Relaxed surfaces of Mn5Ta4O15 (P3c1)

Miller indices refer to the conventional cell with roughly a = 5.3 Å, c = 23.4 Å. A slab's termination, or an adsorbate's site, needn't be the most stable one. Unless it was free, the lattice is the bulk crystal's, which may come from another functional.

A (11-20) slab (30 Mn, 90 O and 24 Ta atoms), relaxed in r2SCAN with the first 48 atoms held:
144
Lattice="9.0673 0 0 0 22.933 0 0 0 22.2268" pbc="T T F"
O 0.199 3.483 10.11
O 5.832 3.483 10.134
O 8.874 7.963 10.068
O 3.164 12.699 10.145
O 2.79 17.214 10.108
O 6.277 17.214 10.106
O 5.917 21.715 10.14
O 3.269 7.963 10.16
O 8.914 12.699 10.166
O 0.151 21.715 10.181
O 6.057 12.699 10.411
O 2.999 21.715 10.402
O 3.036 3.483 10.479
O 5.991 7.963 10.495
O 0.001 17.214 10.509
Mn 1.511 0.332 11.113
Ta 4.534 2.146 11.113
Mn 7.556 2.784 11.113
Ta 1.511 4.509 11.113
Mn 4.534 6.171 11.113
Ta 7.556 6.895 11.113
Mn 1.511 8.705 11.113
Ta 4.534 9.394 11.113
Mn 7.556 11.207 11.113
Mn 1.511 11.798 11.113
Ta 4.534 13.613 11.113
Mn 7.556 14.25 11.113
Ta 1.511 15.975 11.113
Mn 4.534 17.637 11.113
Ta 7.556 18.362 11.113
Mn 1.511 20.172 11.113
Ta 4.534 20.861 11.113
Mn 7.556 22.673 11.113
O 0.001 5.748 11.718
O 3.036 14.95 11.748
O 5.991 19.43 11.732
O 6.057 1.233 11.816
O 2.999 10.249 11.825
O 0.151 10.249 12.046
O 3.164 1.233 12.081
O 8.914 1.233 12.061
O 2.79 5.748 12.119
O 6.277 5.748 12.121
O 5.917 10.249 12.087
O 0.199 14.95 12.117
O 5.832 14.95 12.093
O 3.269 19.43 12.067
O 8.874 19.43 12.159
O 1.365 3.143 7.377
O 7.658 8.321 7.397
O 7.284 16.887 7.406
O 4.878 3.526 7.504
O 4.129 7.966 7.475
O 1.656 17.467 7.483
O 1.271 21.766 7.535
O 4.354 12.313 7.634
O 7.726 12.701 7.564
O 1.498 13.223 7.643
O 7.501 21.211 7.691
O 4.654 22.017 7.682
O 1.248 7.514 7.831
O 7.794 3.972 7.869
O 4.515 17.233 7.879
Mn 3.139 2.879 8.346
Mn 0.001 5.732 8.263
Mn 5.879 8.584 8.312
Mn 3.264 13.887 8.26
Mn 5.756 20.462 8.298
Mn 5.943 0.348 8.405
Mn 3.101 11.07 8.395
Mn 6.083 11.919 8.389
Mn 8.94 17.411 8.387
Mn 2.929 22.515 8.385
Ta 0.137 2.384 8.541
Ta 2.98 7.041 8.54
Ta 8.893 9.103 8.548
Ta 8.986 13.605 8.52
Ta 2.955 18.195 8.535
Ta 0.047 20.852 8.523
Ta 6.032 4.449 8.561
Ta 6.042 16.182 8.558
O 7.639 1.301 8.879
O 1.43 10.13 8.929
O 4.548 5.776 9.007
O 7.532 14.95 9.144
O 1.552 19.53 9.093
O 1.452 1.197 9.206
O 7.612 10.296 9.223
O 4.733 14.863 9.343
O 4.326 1.371 9.401
O 1.753 5.574 9.393
O 7.323 5.89 9.439
O 4.747 10.091 9.373
O 7.951 19.244 9.426
O 1.166 15.073 9.511
O 4.344 19.451 9.507
O 1.167 3.606 12.715
O 4.344 7.985 12.719
O 7.951 7.778 12.799
O 4.326 12.837 12.825
O 1.753 17.04 12.833
O 7.323 17.356 12.786
O 4.733 3.397 12.885
O 4.748 21.558 12.854
O 1.452 12.665 13.02
O 7.612 21.763 13.005
O 7.532 3.484 13.082
O 1.552 8.064 13.135
O 4.549 17.243 13.221
O 1.43 21.596 13.298
O 7.64 12.766 13.35
Ta 8.985 2.138 13.707
Ta 6.042 4.716 13.669
Ta 2.955 6.728 13.692
Ta 0.048 9.386 13.705
Ta 0.137 13.851 13.687
Ta 6.031 15.915 13.666
Ta 2.98 18.507 13.687
Ta 8.893 20.569 13.679
Mn 6.082 0.453 13.838
Mn 8.94 5.944 13.84
Mn 2.931 11.049 13.841
Mn 5.943 11.815 13.822
Mn 3.101 22.536 13.832
Mn 5.757 8.994 13.929
Mn 3.138 14.344 13.881
Mn 5.879 20.05 13.914
Mn 3.262 2.421 13.967
Mn 0 17.201 13.964
O 4.515 5.768 14.347
O 7.794 15.439 14.358
O 1.248 18.979 14.396
O 7.502 9.742 14.538
O 4.655 10.55 14.544
O 4.352 0.847 14.593
O 1.497 1.757 14.585
O 7.724 1.234 14.662
O 1.656 6 14.742
O 1.271 10.302 14.691
O 4.878 14.991 14.722
O 7.284 5.419 14.822
O 4.129 19.434 14.752
O 7.658 19.785 14.829
O 1.365 14.609 14.851

A (11-20) slab with OH added as an adsorbate (1 H, 30 Mn, 91 O and 24 Ta atoms, net moment 1 μB), relaxed in r2SCAN with the first 81 atoms held:
146
Lattice="9.0673 0 0 0 22.933 0 0 0 22.2268" pbc="T T F"
O 1.365 3.143 6.127
O 7.658 8.321 6.147
O 4.129 7.966 6.225
O 7.284 16.887 6.156
O 1.656 17.467 6.233
O 4.878 3.526 6.254
O 7.726 12.701 6.314
O 1.271 21.766 6.285
O 4.354 12.313 6.384
O 1.498 13.223 6.393
O 7.501 21.211 6.441
O 4.654 22.017 6.432
O 7.794 3.972 6.619
O 1.248 7.514 6.581
O 4.515 17.233 6.629
Mn 0.001 5.732 7.013
Mn 3.264 13.887 7.01
Mn 5.756 20.462 7.048
Mn 3.139 2.879 7.096
Mn 5.879 8.584 7.062
Mn 3.101 11.07 7.145
Mn 6.083 11.919 7.139
Mn 8.94 17.411 7.137
Mn 2.929 22.515 7.135
Mn 5.943 0.348 7.155
Ta 0.137 2.384 7.291
Ta 6.032 4.449 7.311
Ta 2.98 7.041 7.29
Ta 8.893 9.103 7.298
Ta 8.986 13.605 7.27
Ta 6.042 16.182 7.308
Ta 2.955 18.195 7.285
Ta 0.047 20.852 7.273
O 7.639 1.301 7.629
O 1.43 10.13 7.679
O 4.548 5.776 7.757
O 1.552 19.53 7.843
O 7.532 14.95 7.894
O 1.452 1.197 7.956
O 7.612 10.296 7.973
O 1.753 5.574 8.143
O 4.747 10.091 8.123
O 4.733 14.863 8.093
O 4.326 1.371 8.151
O 7.323 5.89 8.189
O 7.951 19.244 8.176
O 1.166 15.073 8.261
O 4.344 19.451 8.257
O 8.874 7.963 8.818
O 0.199 3.483 8.86
O 5.832 3.483 8.884
O 3.269 7.963 8.91
O 3.164 12.699 8.895
O 8.914 12.699 8.916
O 2.79 17.214 8.858
O 6.277 17.214 8.856
O 0.151 21.715 8.931
O 5.917 21.715 8.89
O 3.036 3.483 9.229
O 5.991 7.963 9.245
O 6.057 12.699 9.161
O 2.999 21.715 9.152
O 0.001 17.214 9.259
Mn 1.511 0.332 9.863
Ta 4.534 2.146 9.863
Mn 7.556 2.784 9.863
Ta 1.511 4.509 9.863
Mn 4.534 6.171 9.863
Ta 7.556 6.895 9.863
Mn 1.511 8.705 9.863
Ta 4.534 9.394 9.863
Mn 7.556 11.207 9.863
Mn 1.511 11.798 9.863
Ta 4.534 13.613 9.863
Mn 7.556 14.25 9.863
Ta 1.511 15.975 9.863
Mn 4.534 17.637 9.863
Ta 7.556 18.362 9.863
Mn 1.511 20.172 9.863
Ta 4.534 20.861 9.863
Mn 7.556 22.673 9.863
O 6.144 1.216 10.409
O 9.019 5.726 10.413
O 2.894 10.265 10.455
O 3.061 14.936 10.514
O 5.906 19.321 10.454
O 8.949 1.132 10.704
O 3.181 1.171 10.741
O 0.077 10.307 10.706
O 5.851 10.425 10.705
O 5.873 15.078 10.725
O 6.245 5.642 10.776
O 2.723 5.841 10.765
O 3.114 19.38 10.787
O 8.886 19.52 10.821
O 0.169 14.848 10.855
O 4.324 8.015 11.352
O 1.122 3.61 11.486
O 7.799 7.841 11.558
O 4.567 12.853 11.607
O 1.755 16.984 11.573
O 7.368 17.366 11.56
O 4.766 21.474 11.613
O 4.791 3.163 11.748
O 7.623 3.472 11.813
O 1.416 8.144 11.834
O 7.584 21.733 11.762
O 1.46 12.6 11.852
O 7.557 12.706 12.073
O 4.566 17.369 12.099
Ta 8.818 9.404 12.311
Ta 8.945 2.026 12.39
Ta 5.9 4.684 12.373
Mn 5.928 11.632 12.422
Ta 0.081 13.791 12.431
Ta 6.02 15.931 12.373
Ta 2.889 18.498 12.438
Mn 6.012 0.367 12.498
Mn 8.918 5.211 12.531
Ta 2.781 6.837 12.484
Ta 8.804 20.52 12.464
O 1.376 21.454 12.515
Mn 2.651 10.804 12.559
Mn 3.118 14.249 12.627
Mn 5.805 19.905 12.646
Mn 3.248 2.034 12.72
Mn 0.008 17.07 12.776
O 4.398 5.681 12.895
Mn 5.375 8.881 12.93
O 7.131 10.063 13.01
O 7.741 15.362 13.091
Mn 3.232 21.889 13.101
O 4.532 10.757 13.165
O 1.15 18.784 13.193
O 7.649 1.151 13.317
O 4.314 0.509 13.438
O 1.408 1.75 13.365
O 1.52 5.918 13.387
O 4.834 15.005 13.387
O 0.954 10.193 13.451
O 1.298 14.634 13.548
O 3.879 19.702 13.455
O 7.156 5.254 13.576
O 7.553 19.686 13.571
O 3.592 8.116 13.85
H 3.26 8.216 14.745

A (11-20) slab (30 Mn, 90 O and 24 Ta atoms), relaxed in r2SCAN with the first 81 atoms held:
144
Lattice="9.0673 0 0 0 22.933 0 0 0 22.2268" pbc="T T F"
O 1.365 3.143 6.127
O 7.658 8.321 6.147
O 4.129 7.966 6.225
O 7.284 16.887 6.156
O 1.656 17.467 6.233
O 4.878 3.526 6.254
O 7.726 12.701 6.314
O 1.271 21.766 6.285
O 4.354 12.313 6.384
O 1.498 13.223 6.393
O 7.501 21.211 6.441
O 4.654 22.017 6.432
O 7.794 3.972 6.619
O 1.248 7.514 6.581
O 4.515 17.233 6.629
Mn 0.001 5.732 7.013
Mn 3.264 13.887 7.01
Mn 5.756 20.462 7.048
Mn 3.139 2.879 7.096
Mn 5.879 8.584 7.062
Mn 3.101 11.07 7.145
Mn 6.083 11.919 7.139
Mn 8.94 17.411 7.137
Mn 2.929 22.515 7.135
Mn 5.943 0.348 7.155
Ta 0.137 2.384 7.291
Ta 6.032 4.449 7.311
Ta 2.98 7.041 7.29
Ta 8.893 9.103 7.298
Ta 8.986 13.605 7.27
Ta 6.042 16.182 7.308
Ta 2.955 18.195 7.285
Ta 0.047 20.852 7.273
O 7.639 1.301 7.629
O 1.43 10.13 7.679
O 4.548 5.776 7.757
O 1.552 19.53 7.843
O 7.532 14.95 7.894
O 1.452 1.197 7.956
O 7.612 10.296 7.973
O 1.753 5.574 8.143
O 4.747 10.091 8.123
O 4.733 14.863 8.093
O 4.326 1.371 8.151
O 7.323 5.89 8.189
O 7.951 19.244 8.176
O 1.166 15.073 8.261
O 4.344 19.451 8.257
O 8.874 7.963 8.818
O 0.199 3.483 8.86
O 5.832 3.483 8.884
O 3.269 7.963 8.91
O 3.164 12.699 8.895
O 8.914 12.699 8.916
O 2.79 17.214 8.858
O 6.277 17.214 8.856
O 0.151 21.715 8.931
O 5.917 21.715 8.89
O 3.036 3.483 9.229
O 5.991 7.963 9.245
O 6.057 12.699 9.161
O 2.999 21.715 9.152
O 0.001 17.214 9.259
Mn 1.511 0.332 9.863
Ta 4.534 2.146 9.863
Mn 7.556 2.784 9.863
Ta 1.511 4.509 9.863
Mn 4.534 6.171 9.863
Ta 7.556 6.895 9.863
Mn 1.511 8.705 9.863
Ta 4.534 9.394 9.863
Mn 7.556 11.207 9.863
Mn 1.511 11.798 9.863
Ta 4.534 13.613 9.863
Mn 7.556 14.25 9.863
Ta 1.511 15.975 9.863
Mn 4.534 17.637 9.863
Ta 7.556 18.362 9.863
Mn 1.511 20.172 9.863
Ta 4.534 20.861 9.863
Mn 7.556 22.673 9.863
O 6.137 1.235 10.429
O 9.056 5.733 10.41
O 2.915 10.252 10.428
O 3.083 14.999 10.476
O 5.898 19.325 10.451
O 3.18 1.19 10.748
O 8.949 1.159 10.699
O 0.113 10.314 10.694
O 6.234 5.667 10.812
O 2.784 5.775 10.785
O 5.888 10.332 10.778
O 5.885 15.047 10.758
O 3.117 19.392 10.789
O 8.881 19.537 10.816
O 0.149 14.892 10.852
O 4.322 8.006 11.444
O 1.124 3.635 11.493
O 7.87 7.868 11.485
O 4.347 12.867 11.581
O 1.764 17.013 11.564
O 7.369 17.386 11.558
O 4.779 21.478 11.61
O 4.77 3.242 11.778
O 7.61 3.497 11.811
O 1.489 12.67 11.831
O 7.598 21.757 11.759
O 1.53 8.1 11.862
O 4.571 17.388 12.12
O 7.628 12.772 12.156
Ta 8.936 2.04 12.393
Ta 5.934 4.707 12.414
Ta 2.858 6.748 12.381
Ta 9.022 9.418 12.357
Ta 0.127 13.831 12.435
Ta 6.036 15.94 12.391
Ta 2.884 18.503 12.436
Mn 6.024 0.317 12.51
Mn 8.967 5.236 12.55
Mn 2.88 10.997 12.548
Ta 8.81 20.525 12.464
O 1.378 21.472 12.516
Mn 5.73 8.97 12.639
Mn 5.937 11.769 12.572
Mn 3.11 14.351 12.604
Mn 5.798 19.859 12.637
Mn 3.26 2.017 12.737
Mn 0.032 17.049 12.805
O 4.482 5.819 13.035
O 7.741 15.423 13.129
Mn 3.249 21.854 13.119
O 7.43 9.873 13.192
O 4.597 10.507 13.245
O 1.143 18.807 13.19
O 7.642 1.17 13.319
O 4.321 0.498 13.437
O 1.402 1.772 13.359
O 1.611 5.892 13.377
O 1.195 10.283 13.375
O 4.852 15.006 13.399
O 1.314 14.767 13.538
O 3.869 19.723 13.455
O 7.218 5.245 13.597
O 7.545 19.72 13.574

A (11-20) slab (30 Mn, 90 O and 24 Ta atoms), relaxed in HSE06+D4 with the first 81 atoms held:
144
Lattice="9.0673 0 0 0 22.933 0 0 0 22.2268" pbc="T T F"
O 1.365 3.143 6.127
O 7.658 8.321 6.147
O 4.129 7.966 6.225
O 7.284 16.887 6.156
O 1.656 17.467 6.233
O 4.878 3.526 6.254
O 7.726 12.701 6.314
O 1.271 21.766 6.285
O 4.354 12.313 6.384
O 1.498 13.223 6.393
O 7.501 21.211 6.441
O 4.654 22.017 6.432
O 7.794 3.972 6.619
O 1.248 7.514 6.581
O 4.515 17.233 6.629
Mn 0.001 5.732 7.013
Mn 3.264 13.887 7.01
Mn 5.756 20.462 7.048
Mn 3.139 2.879 7.096
Mn 5.879 8.584 7.062
Mn 3.101 11.07 7.145
Mn 6.083 11.919 7.139
Mn 8.94 17.411 7.137
Mn 2.929 22.515 7.135
Mn 5.943 0.348 7.155
Ta 0.137 2.384 7.291
Ta 6.032 4.449 7.311
Ta 2.98 7.041 7.29
Ta 8.893 9.103 7.298
Ta 8.986 13.605 7.27
Ta 6.042 16.182 7.308
Ta 2.955 18.195 7.285
Ta 0.047 20.852 7.273
O 7.639 1.301 7.629
O 1.43 10.13 7.679
O 4.548 5.776 7.757
O 1.552 19.53 7.843
O 7.532 14.95 7.894
O 1.452 1.197 7.956
O 7.612 10.296 7.973
O 1.753 5.574 8.143
O 4.747 10.091 8.123
O 4.733 14.863 8.093
O 4.326 1.371 8.151
O 7.323 5.89 8.189
O 7.951 19.244 8.176
O 1.166 15.073 8.261
O 4.344 19.451 8.257
O 8.874 7.963 8.818
O 0.199 3.483 8.86
O 5.832 3.483 8.884
O 3.269 7.963 8.91
O 3.164 12.699 8.895
O 8.914 12.699 8.916
O 2.79 17.214 8.858
O 6.277 17.214 8.856
O 0.151 21.715 8.931
O 5.917 21.715 8.89
O 3.036 3.483 9.229
O 5.991 7.963 9.245
O 6.057 12.699 9.161
O 2.999 21.715 9.152
O 0.001 17.214 9.259
Mn 1.511 0.332 9.863
Ta 4.534 2.146 9.863
Mn 7.556 2.784 9.863
Ta 1.511 4.509 9.863
Mn 4.534 6.171 9.863
Ta 7.556 6.895 9.863
Mn 1.511 8.705 9.863
Ta 4.534 9.394 9.863
Mn 7.556 11.207 9.863
Mn 1.511 11.798 9.863
Ta 4.534 13.613 9.863
Mn 7.556 14.25 9.863
Ta 1.511 15.975 9.863
Mn 4.534 17.637 9.863
Ta 7.556 18.362 9.863
Mn 1.511 20.172 9.863
Ta 4.534 20.861 9.863
Mn 7.556 22.673 9.863
O 6.122 1.234 10.43
O 9.054 5.729 10.388
O 2.925 10.25 10.426
O 5.91 19.332 10.437
O 3.078 14.997 10.458
O 8.954 1.148 10.735
O 3.193 1.201 10.749
O 0.116 10.312 10.712
O 6.246 5.666 10.808
O 2.774 5.776 10.782
O 5.875 10.323 10.778
O 5.86 15.053 10.766
O 3.129 19.396 10.796
O 8.874 19.519 10.819
O 0.161 14.91 10.873
O 4.306 8.008 11.438
O 1.118 3.632 11.472
O 7.897 7.856 11.467
O 7.348 17.377 11.536
O 4.346 12.874 11.569
O 1.794 17.015 11.55
O 4.779 21.471 11.599
O 4.782 3.26 11.757
O 1.488 12.694 11.846
O 7.591 21.736 11.758
O 7.609 3.494 11.851
O 1.533 8.092 11.871
O 7.639 12.788 12.145
O 4.578 17.395 12.142
Ta 8.926 2.039 12.413
Ta 5.942 4.716 12.406
Ta 2.861 6.743 12.371
Ta 9.035 9.404 12.361
Ta 0.133 13.837 12.443
Ta 6.023 15.94 12.397
Ta 2.889 18.511 12.438
Ta 8.804 20.527 12.445
O 1.373 21.463 12.437
Mn 6.005 0.344 12.512
Mn 8.97 5.266 12.533
Mn 2.888 10.961 12.554
Mn 5.929 11.797 12.571
Mn 3.1 14.364 12.587
Mn 5.803 19.834 12.616
Mn 3.249 2.034 12.741
Mn 5.726 8.973 12.66
Mn 0.029 17.05 12.778
O 4.486 5.826 13.011
O 7.72 15.434 13.127
Mn 3.238 21.857 13.092
O 7.456 9.824 13.208
O 1.161 18.803 13.178
O 7.651 1.153 13.332
O 4.616 10.521 13.275
O 4.297 0.507 13.446
O 1.382 1.815 13.386
O 1.633 5.894 13.378
O 1.193 10.27 13.381
O 4.849 15.006 13.401
O 1.292 14.79 13.543
O 3.873 19.715 13.457
O 7.206 5.286 13.581
O 7.567 19.694 13.554

A (11-20) slab with OH added as an adsorbate (1 H, 30 Mn, 91 O and 24 Ta atoms, net moment 1 μB), relaxed in HSE06+D4 with the first 81 atoms held:
146
Lattice="9.0673 0 0 0 22.933 0 0 0 22.2268" pbc="T T F"
O 1.365 3.143 6.127
O 7.658 8.321 6.147
O 4.129 7.966 6.225
O 7.284 16.887 6.156
O 1.656 17.467 6.233
O 4.878 3.526 6.254
O 7.726 12.701 6.314
O 1.271 21.766 6.285
O 4.354 12.313 6.384
O 1.498 13.223 6.393
O 7.501 21.211 6.441
O 4.654 22.017 6.432
O 7.794 3.972 6.619
O 1.248 7.514 6.581
O 4.515 17.233 6.629
Mn 0.001 5.732 7.013
Mn 3.264 13.887 7.01
Mn 5.756 20.462 7.048
Mn 3.139 2.879 7.096
Mn 5.879 8.584 7.062
Mn 3.101 11.07 7.145
Mn 6.083 11.919 7.139
Mn 8.94 17.411 7.137
Mn 2.929 22.515 7.135
Mn 5.943 0.348 7.155
Ta 0.137 2.384 7.291
Ta 6.032 4.449 7.311
Ta 2.98 7.041 7.29
Ta 8.893 9.103 7.298
Ta 8.986 13.605 7.27
Ta 6.042 16.182 7.308
Ta 2.955 18.195 7.285
Ta 0.047 20.852 7.273
O 7.639 1.301 7.629
O 1.43 10.13 7.679
O 4.548 5.776 7.757
O 1.552 19.53 7.843
O 7.532 14.95 7.894
O 1.452 1.197 7.956
O 7.612 10.296 7.973
O 1.753 5.574 8.143
O 4.747 10.091 8.123
O 4.733 14.863 8.093
O 4.326 1.371 8.151
O 7.323 5.89 8.189
O 7.951 19.244 8.176
O 1.166 15.073 8.261
O 4.344 19.451 8.257
O 8.874 7.963 8.818
O 0.199 3.483 8.86
O 5.832 3.483 8.884
O 3.269 7.963 8.91
O 3.164 12.699 8.895
O 8.914 12.699 8.916
O 2.79 17.214 8.858
O 6.277 17.214 8.856
O 0.151 21.715 8.931
O 5.917 21.715 8.89
O 3.036 3.483 9.229
O 5.991 7.963 9.245
O 6.057 12.699 9.161
O 2.999 21.715 9.152
O 0.001 17.214 9.259
Mn 1.511 0.332 9.863
Ta 4.534 2.146 9.863
Mn 7.556 2.784 9.863
Ta 1.511 4.509 9.863
Mn 4.534 6.171 9.863
Ta 7.556 6.895 9.863
Mn 1.511 8.705 9.863
Ta 4.534 9.394 9.863
Mn 7.556 11.207 9.863
Mn 1.511 11.798 9.863
Ta 4.534 13.613 9.863
Mn 7.556 14.25 9.863
Ta 1.511 15.975 9.863
Mn 4.534 17.637 9.863
Ta 7.556 18.362 9.863
Mn 1.511 20.172 9.863
Ta 4.534 20.861 9.863
Mn 7.556 22.673 9.863
O 6.131 1.218 10.408
O 9.015 5.726 10.393
O 2.903 10.263 10.447
O 5.92 19.333 10.442
O 3.052 14.932 10.5
O 8.951 1.125 10.734
O 3.192 1.185 10.741
O 0.083 10.308 10.722
O 5.841 10.413 10.711
O 5.837 15.089 10.738
O 6.263 5.643 10.787
O 2.699 5.844 10.778
O 3.128 19.389 10.798
O 8.883 19.496 10.829
O 0.182 14.863 10.88
O 4.302 8.042 11.361
O 1.111 3.604 11.463
O 7.813 7.841 11.544
O 1.779 17 11.548
O 7.342 17.357 11.538
O 4.57 12.85 11.593
O 4.768 21.475 11.599
O 4.804 3.178 11.733
O 1.418 8.144 11.843
O 7.579 21.703 11.76
O 7.62 3.47 11.854
O 1.456 12.618 11.875
O 7.558 12.719 12.069
O 4.568 17.379 12.137
Ta 8.822 9.402 12.313
Ta 8.926 2.024 12.406
Ta 5.906 4.69 12.382
Mn 5.93 11.64 12.415
Ta 0.083 13.792 12.444
Ta 6.002 15.93 12.386
Ta 2.897 18.508 12.444
Ta 8.802 20.515 12.45
O 1.374 21.443 12.438
Mn 5.977 0.406 12.496
Mn 8.921 5.238 12.519
Ta 2.772 6.845 12.489
Mn 2.664 10.758 12.558
Mn 3.102 14.252 12.614
Mn 5.815 19.891 12.623
Mn 3.225 2.058 12.719
Mn 0.005 17.072 12.743
O 4.399 5.686 12.871
Mn 5.386 8.882 12.925
O 7.147 10.066 12.998
O 7.717 15.367 13.085
Mn 3.224 21.891 13.076
O 4.558 10.771 13.174
O 1.17 18.779 13.191
O 7.648 1.129 13.323
O 4.278 0.527 13.447
O 1.376 1.805 13.395
O 1.53 5.929 13.402
O 4.823 15.004 13.392
O 0.947 10.178 13.457
O 3.882 19.707 13.453
O 7.144 5.284 13.577
O 1.268 14.657 13.559
O 7.576 19.659 13.556
O 3.591 8.114 13.855
H 3.296 8.156 14.765
